Relaxed structures: Hf3Ni on amorphous HfSiO4

The learned potential PET-MAD made the oxide and the electrode by melting and quenching. DFT then relaxed the atoms toward forces of 0.1 eV/Å.

A periodic stack of oxide and electrode (Hf66Ni15O76Si19), relaxed in r2SCAN:
176
Lattice="10.5 0 0 0 10.5 0 0 0 25.4089" pbc="T T T"
Si 6.705 4.226 0.055
Si 3.665 4.639 0.222
O 7.267 8.331 0.344
O 3.175 8.8 0.328
Si 2.822 10.395 0.391
O 3.017 6.146 0.465
O 10.409 6.409 0.824
O 6.812 0.668 0.876
Si 10.227 0.082 1.03
O 4.023 0.719 1.081
O 5.199 7.111 1.179
Si 3.612 7.477 1.189
O 1.403 0.091 1.289
O 7.067 3.621 1.499
O 9.553 9.217 1.495
O 10.189 3.613 1.617
O 3.944 4.057 1.694
Si 5.453 0.652 1.866
Hf 7.644 9.122 2.126
O 9.794 1.159 2.213
Hf 0.11 5.316 2.44
O 5.572 9.579 2.359
Hf 8.585 2.949 2.542
O 3.173 7.796 2.736
O 2.551 2.305 2.924
O 5.6 1.664 3.077
Si 3.196 3.753 3.069
O 2.056 4.947 3.248
Hf 1.062 1.181 3.357
O 7.016 7.676 3.452
O 8.989 4.593 3.646
O 7.917 10.287 3.743
O 0.313 6.672 4.018
Hf 4.881 8.468 3.974
O 4.231 3.652 4.326
O 4.523 6.383 4.298
O 1.466 10.156 4.382
O 8.116 2.304 4.503
Hf 2.439 6.707 4.61
O 4.358 10.337 4.624
O 0.327 2.313 4.793
Si 7.984 0.723 5.025
Si 7.281 7.307 5.038
Hf 4.962 1.76 5.107
O 7.037 5.734 5.364
O 8.789 7.734 5.418
Si 10.15 6.871 5.519
O 3.417 8.254 5.513
Hf 4.986 4.985 5.707
O 6.073 8.16 5.721
Hf 8.296 4.064 5.762
O 9.325 0.452 5.901
O 6.643 0.661 5.937
O 2.89 5.43 6.038
Hf 2.739 10.224 5.954
O 6.349 3.424 6.12
O 0.966 7.612 6.123
Si 10.38 1.657 6.22
O 9.876 5.415 6.199
O 1.204 1.043 6.955
O 9.544 2.833 7.006
Hf 4.596 7.888 7.421
Hf 3.152 2.188 7.641
Hf 5.783 0.245 7.841
Hf 2.937 5.222 8.085
Hf 1.208 7.817 8.165
Hf 5.82 3.295 8.255
Hf 10.411 5.016 8.348
Ni 3.403 9.787 8.436
Ni 9.098 7.504 8.73
Ni 5.177 5.95 9.008
Hf 1.198 0.301 9.08
Hf 8.952 2.574 9.283
Ni 1.486 3.169 9.415
Hf 7.624 5.536 9.599
Ni 6.958 1.148 9.78
Hf 8.845 9.891 9.837
Hf 6.181 8.344 9.895
Ni 4.106 3.808 10.243
Hf 3.99 1.241 10.346
Hf 3.163 8.322 10.497
Hf 10.338 7.035 10.756
Hf 2.074 5.004 11.102
Hf 6.657 3.141 11.484
Hf 1.26 2.079 11.741
Hf 5.099 5.864 11.68
Hf 9.559 4.29 11.766
Hf 6.185 0.089 11.964
Hf 0.528 9.598 12.023
Ni 7.673 5.905 12.171
Hf 8.133 8.435 12.201
Hf 8.9 1.247 12.422
Ni 4.863 8.305 12.53
Hf 3.885 2.875 13.088
Hf 2.271 7.382 13.121
Hf 3.239 10.344 13.089
Hf 1.19 4.301 14.045
Hf 9.694 6.827 14.026
Ni 1.634 1.606 14.28
Hf 6.565 1.738 14.325
Hf 6.343 7.382 14.396
Hf 7.405 4.586 14.473
Hf 4.135 5.3 14.712
Ni 5.495 9.848 14.7
Hf 8.375 9.69 14.914
Hf 0.837 9.803 15.108
Hf 9.57 2.138 15.248
Ni 1.386 6.78 15.389
Hf 3.526 8.177 15.803
Hf 3.843 0.92 15.853
Ni 2.676 3.263 15.899
Ni 5.218 3.259 15.908
Ni 7.952 6.861 16.325
Ni 6.683 0.839 16.615
Hf 9.953 4.728 16.682
Hf 10.142 7.798 16.941
Hf 6.252 8.924 16.981
Hf 2.329 5.503 17.193
Hf 5.503 5.893 17.193
Hf 7.271 3.17 17.48
Hf 9.104 0.212 17.639
Hf 1.098 2.216 17.646
Hf 4.128 3.299 18.193
Si 8.143 6.246 18.388
O 8.599 4.576 18.572
O 9.885 8.934 18.77
O 10.328 1.241 19.068
O 6.64 6.3 19.141
O 2.415 2.262 19.366
Hf 10.434 4.775 19.642
O 6.466 2.957 19.829
O 9.231 6.574 19.793
O 7.982 0.897 20.029
Si 9.888 8.075 20.133
Si 9.493 1.467 20.431
O 4.069 3.843 20.36
Hf 5.797 4.964 20.413
Si 6.665 1.621 20.742
Si 2.699 3.084 20.723
O 0.853 7.705 20.725
O 9.47 3.087 20.793
O 5.286 0.807 21.013
O 1.508 4.198 21.089
O 8.961 8.766 21.229
O 4.772 6.273 21.601
O 10.025 0.643 21.673
O 7.346 4.848 21.735
O 6.546 8.238 21.88
O 2.008 10.163 21.968
O 2.867 2.265 22.12
O 7.304 1.991 22.247
Hf 1.927 8.154 22.31
Hf 3.874 0.438 22.413
O 3.985 8.668 22.424
Si 5.212 7.551 22.46
Si 7.998 8.595 22.51
Hf 8.543 3.694 22.629
Hf 1.317 4.173 23.198
Hf 0.591 0.539 23.296
O 0.202 2.562 23.333
O 1.519 6.348 23.279
O 7.856 9.974 23.338
O 9.92 4.995 23.472
O 8.585 7.436 23.461
O 0.578 8.754 23.669
O 5.224 0.701 23.839
O 5.466 7.221 24.026
Hf 7.053 1.004 24.194
O 2.493 0.46 24.325
Hf 10.271 6.892 24.311
O 7.485 3.199 24.421
O 2.571 3.936 24.693
O 9.87 0.56 24.963
O 5.147 4.375 24.985
O 7.241 5.755 25.388
Si 6.323 7.113 25.385

A periodic stack of oxide and electrode (Hf66Ni15O76Si19), relaxed in r2SCAN:
176
Lattice="10.5 0 0 0 10.5 0 0 0 25.7343" pbc="T T T"
Si 2.338 7.355 0
Hf 6.287 3.193 0.238
O 6.863 1.113 0.279
O 5.87 6.664 0.41
O 9.481 8.354 0.354
O 4.568 10.491 0.506
O 10.073 0.702 0.55
O 6.721 9.112 0.74
O 4.472 4.464 0.817
O 2.3 8.741 0.908
Hf 2.69 0.444 1.123
Si 6.05 0.026 1.201
O 9.571 6.088 1.441
O 2.716 6.369 1.442
Si 6.234 7.758 1.535
O 3.175 2.189 1.842
O 0.972 4.064 1.818
Hf 2.847 4.126 2.145
Si 9.988 0.859 2.161
O 6.494 3.425 2.169
O 4.954 8.177 2.43
O 7.452 7.385 2.49
O 1.07 0.608 2.633
O 9.451 2.304 2.628
Hf 9.698 4.294 2.617
Hf 9.254 8.095 2.608
O 9.163 10.055 2.673
O 6.07 0.251 2.777
Hf 2.875 7.829 2.788
O 3.229 9.86 3.091
O 0.903 7.861 3.384
O 5.505 5.552 3.496
Si 6.439 4.194 3.565
O 7.947 4.611 4.027
O 2.869 4.215 4.122
O 0.042 5.05 4.217
Hf 5.212 9.674 4.192
Hf 2.059 0.404 4.483
O 3.601 7.074 4.484
O 9.297 8.012 4.634
O 5.939 3.289 4.82
Si 5.13 6.563 4.762
O 5.981 7.941 4.976
Si 0.362 8.117 4.952
O 3.985 0.605 5.09
O 1.53 2.163 5.088
O 1.055 9.491 5.421
Si 2.408 3.459 5.476
O 6.406 10.424 5.662
Si 0.142 5.366 5.775
O 0.815 6.882 5.971
Hf 5.501 1.706 6.098
O 5.477 5.642 6.061
Hf 7.306 4.399 6.267
O 3.67 3.054 6.4
O 1.293 4.347 6.415
O 9.248 5.186 6.576
O 7.458 2.47 6.711
Hf 6.674 9.051 7.29
Hf 5.227 6.206 8.079
Hf 1.936 7.232 8.127
Ni 4.232 8.535 8.051
Hf 4.13 3.112 8.455
Hf 8.494 6.041 8.562
Hf 7.269 2.267 8.749
Hf 0.753 3.86 8.689
Hf 4.938 0.204 9.196
Hf 9.432 8.87 9.152
Hf 1.825 10.11 9.28
Ni 6.373 7.953 9.628
Ni 7.452 10.384 9.676
Ni 2.262 2.123 9.828
Hf 9.985 1.301 10.229
Hf 3.013 5.046 10.296
Hf 0.309 6.377 10.386
Hf 3.72 8.004 10.471
Hf 6.081 4.759 10.617
Ni 4.753 2.335 10.727
Hf 8.979 3.991 10.79
Hf 8.028 7.026 11.448
Hf 3.144 0.572 11.807
Hf 6.991 1.912 11.835
Hf 1.214 8.672 12.013
Hf 5.826 9.487 11.995
Hf 8.863 9.85 12.037
Hf 1.158 3.046 12.183
Ni 2.092 5.874 12.444
Hf 4.591 6.437 12.842
Ni 9.29 2.162 12.875
Hf 4.326 3.48 13.006
Ni 0.567 0.365 13.286
Hf 10.169 5.392 13.264
Hf 7.198 4.656 13.526
Hf 3.557 9.017 14.154
Hf 9.92 8.114 14.303
Ni 1.846 7.216 14.444
Hf 6.821 7.815 14.428
Hf 5.354 0.848 14.527
Hf 2.487 1.625 14.653
Hf 8.331 0.235 14.775
Hf 2.042 4.601 14.918
Ni 7.116 2.576 15.025
Hf 9.892 2.928 15.234
Hf 4.892 5.248 15.573
Hf 0.914 10.084 15.812
Hf 8.719 5.873 15.897
Ni 4.392 2.753 16.096
Ni 3.921 7.488 16.145
Ni 5.899 9.349 16.186
Hf 1.288 7.058 16.816
Ni 9.405 0.941 16.96
Hf 8.724 8.69 16.969
Ni 0.124 4.609 17.115
Hf 1.641 2.52 17.257
Hf 6.809 3.928 17.306
Hf 3.707 9.772 17.275
Hf 6.686 0.804 17.387
Hf 6.302 6.978 17.528
Si 4.483 2.454 18.267
Hf 9.277 2.766 18.68
Hf 8.893 5.736 18.709
O 2.906 2.415 18.95
O 5.061 0.959 18.993
O 5.468 3.51 19.09
O 3.781 9.18 19.444
O 2.312 6.798 20.006
O 0.034 2.025 20.268
Hf 6.921 4.155 20.322
Si 3.516 7.841 20.301
O 4.943 7.032 20.432
O 7.926 2.451 20.453
Hf 1.98 2.357 20.77
Hf 4.452 0.211 20.888
O 1.773 4.292 20.954
O 2.349 0.247 21.115
Si 1.627 5.86 21.202
O 3.966 2.159 21.416
O 0.101 6.324 21.398
O 8.702 0.001 21.589
O 4.844 4.714 21.649
O 6.133 9.77 21.563
Hf 9.225 1.86 21.786
O 6.988 5.742 21.782
Si 5.445 6.209 21.76
O 3.205 8.445 21.843
O 8.227 7.959 22.082
Si 7.628 9.438 22.142
Hf 8.905 6.098 22.377
O 2.464 6.163 22.576
O 1.095 1.757 22.74
O 6.253 1.956 22.8
O 9.081 3.828 22.894
Hf 4.634 3.242 23.031
O 4.995 7.102 23.032
Hf 2.056 10.196 23.04
O 4.079 0.108 23.146
Si 3.368 7.345 23.195
O 0.217 9.691 23.687
O 2.793 3.415 23.822
O 7.464 9.806 23.794
O 9.026 1.55 23.929
Hf 5.768 0.566 24.061
Si 1.577 2.446 24.173
O 2.619 8.399 24.213
Si 9.254 3.124 24.378
O 5.649 4.682 24.409
O 9.077 6.254 24.388
O 0.325 3.23 24.843
O 2.071 1.044 24.946
O 4.91 2.232 24.874
O 3.542 6.436 24.879
Hf 9.283 10.11 24.858
O 0.922 6.72 25.325
O 8.209 3.586 25.511
Si 4.847 5.616 25.476
Si 9.85 6.782 25.689

A periodic stack of oxide and electrode (Hf66Ni15O76Si19), relaxed in r2SCAN:
176
Lattice="10.5 0 0 0 10.5 0 0 0 25.9297" pbc="T T T"
Si 8.742 8.752 0.148
O 9.155 3.336 0.165
O 1.688 3.03 0.332
O 8.351 10.34 0.33
O 1.387 0.203 0.441
O 4.18 1.56 0.921
Hf 7.478 3.991 0.877
Hf 0.044 4.274 1.176
O 5.524 7.133 1.231
O 2.436 7.804 1.152
Si 7.475 0.424 1.55
O 6.926 1.978 1.485
O 8.862 8.016 1.575
Hf 1.977 1.573 1.751
Hf 4.564 8.867 1.823
O 6.102 10.065 1.761
O 5.567 4.292 1.884
O 8.726 5.026 2.027
O 0.589 6.126 2.325
Si 1.965 6.982 2.482
O 0.454 2.817 2.568
O 3.154 10.151 2.607
Hf 5.082 2.423 2.672
O 8.437 0.295 2.856
O 3.228 6.127 3.024
O 3.165 2.595 3.133
Hf 9.116 6.751 3.065
Hf 5.241 5.804 3.273
O 1.049 0.521 3.482
O 7.1 6.547 3.621
O 1.615 8.192 3.605
O 4.95 8.127 3.704
Si 2.061 9.781 3.754
O 8.509 2.993 4.037
O 5.016 1.319 4.343
O 5.949 3.913 4.257
O 8.742 8.463 4.268
Si 8.532 10.081 4.305
Hf 10.298 2.131 4.428
O 9.622 5.916 4.84
O 7.032 9.992 4.939
Si 7.312 3.42 5.005
Hf 6.697 7.952 5.088
O 9.521 0.466 5.185
O 2.743 9.835 5.226
Hf 3.122 1.974 5.319
O 5.065 6.321 5.413
Hf 3.57 7.895 5.652
O 3.152 3.863 5.886
O 6.982 2.197 6.033
O 0.138 3.196 6.076
Hf 5.695 0.604 6.154
O 7.81 4.484 6.167
Si 8.851 5.766 6.229
O 5.265 8.939 6.288
O 2.404 6.429 6.377
O 1.758 1.325 6.643
O 7.841 7.034 6.595
Hf 1.378 4.734 6.778
Hf 4.367 5.088 7.099
O 10.015 5.578 7.339
Hf 2.1 10.13 7.79
Hf 7.183 2.924 8.043
Hf 0.359 2.123 8.083
Hf 4.961 8.914 8.397
Hf 2.502 7.294 8.462
Ni 5.253 1.067 8.565
Ni 9.822 0.044 8.711
Hf 7.55 7.419 8.747
Ni 5.035 3.833 9.126
Ni 2.571 4.609 9.082
Hf 7.293 0.104 9.45
Ni 7.193 5.006 9.439
Hf 9.887 5.253 9.461
Hf 10.47 8.271 9.489
Hf 3.282 1.866 9.688
Hf 4.801 6.283 10.038
Hf 8.967 2.493 10.486
Hf 0.719 0.396 10.878
Hf 1.207 3.385 10.886
Ni 8.926 9.527 10.92
Hf 6.102 2.424 11.028
Hf 3.266 9.104 10.988
Ni 5.304 0.097 11.238
Hf 1.706 6.468 11.323
Ni 8.963 6.913 11.26
Hf 6.812 8.317 11.671
Hf 7.032 5.248 11.861
Hf 3.828 4.167 12.066
Hf 3.053 1.255 12.621
Hf 9.974 5.053 12.689
Hf 10.207 8.405 12.832
Ni 10.381 2.196 12.898
Hf 8.172 0.534 12.965
Ni 7.995 3.097 13.094
Hf 4.554 6.802 13.213
Ni 5.687 1.818 13.413
Ni 2.114 8.993 13.381
Hf 5.132 9.853 13.694
Hf 1.807 3.552 14.264
Hf 5.991 4.223 14.437
Hf 1.583 6.528 14.487
Hf 0.77 0.633 14.631
Hf 8.14 6.645 14.733
Ni 3.704 5.154 15.121
Hf 9.46 3.381 15.225
Hf 3.927 1.748 15.46
Hf 7.003 1.741 15.702
Hf 7.249 9.385 15.687
Hf 2.997 9.194 15.77
Hf 10.341 8.611 15.91
Hf 5.311 6.907 16.225
Ni 5.153 3.586 16.723
Ni 2.529 6.928 16.822
Hf 7.5 4.537 17.046
Hf 9.422 0.62 17.113
Hf 2.566 4.194 17.136
Hf 10.342 5.787 17.077
Hf 2.134 0.957 17.718
Hf 4.905 10.212 17.719
Hf 8.319 7.981 17.892
O 0.898 4.582 18.522
Hf 1.613 8.523 18.518
O 2.598 2.882 19.201
O 7.8 4.28 19.189
Si 8.763 5.719 19.356
O 5.662 0.264 19.64
O 7.992 9.387 19.711
O 5.514 3.096 19.822
O 7.565 6.849 19.834
Si 1.561 3.997 19.869
O 7.835 1.717 19.999
Si 7.205 0.244 20.174
Hf 4.125 1.702 20.21
Si 7.077 3.178 20.169
O 2.357 5.229 20.589
O 1.929 7.885 20.747
O 9.595 5.484 20.76
O 0.642 3.254 20.975
Hf 7.438 8.127 21.329
O 7.423 3.738 21.624
Si 2.158 6.482 21.586
O 3.74 10.46 21.634
Hf 1.939 9.779 21.773
O 7.135 10.244 21.771
O 3 2.716 21.909
O 5.435 1.788 22.084
O 0.991 0.942 22.187
Si 1.363 2.496 22.224
O 9.056 7.607 22.229
Si 9.725 6.103 22.252
O 6.338 6.061 22.409
O 3.582 6.562 22.428
O 5.561 8.382 22.365
O 0.838 6.21 22.541
Si 7.217 4.696 22.888
Hf 5.4 10.498 22.856
Si 5.048 6.95 22.982
O 8.728 5.234 23.243
Hf 4.411 3.012 23.413
O 1.011 3.188 23.635
O 2.054 9.021 23.577
O 6.199 3.884 23.856
O 3.736 1.338 24.258
O 3.246 4.247 24.423
O 5.122 6.999 24.582
O 5.872 0.338 24.786
Si 1.728 3.961 24.888
O 7.409 8.09 25.344
O 10.174 8.603 25.345
O 0.863 5.183 25.482
Hf 1.62 9.001 25.525
Si 4.447 0.597 25.551
O 7.059 5.537 25.69
Si 6.309 6.941 25.724
O 3.86 9.613 25.873
